Relaxed crystal structures

GaSbO4 (P-421m), relaxed in HSE06:
{"group": "P-42_1m", "cell": {"a": 4.602, "c": 6.078}, "sites": [["Ga", "2c", 0, 0.5, 0.1187], ["Sb", "2c", 0, 0.5, 0.6324], ["O", "4e", 0.3038, 0.8038, 0.1273], ["O", "4e", 0.307, 0.807, 0.6215]]}

InGa3O6 (R3), relaxed in HSE06:
{"group": "R3", "cell": {"a": 5.112, "c": 13.684}, "sites": [["In", "3a", 0, 0, 0.358], ["Ga", "3a", 0, 0, 0.1433], ["Ga", "3a", 0, 0, 0.6383], ["Ga", "3a", 0, 0, 0.849], ["O", "9b", 0.3093, -0.0065, 0.2417], ["O", "9b", 0.6942, -0.0313, 0.7465]]}
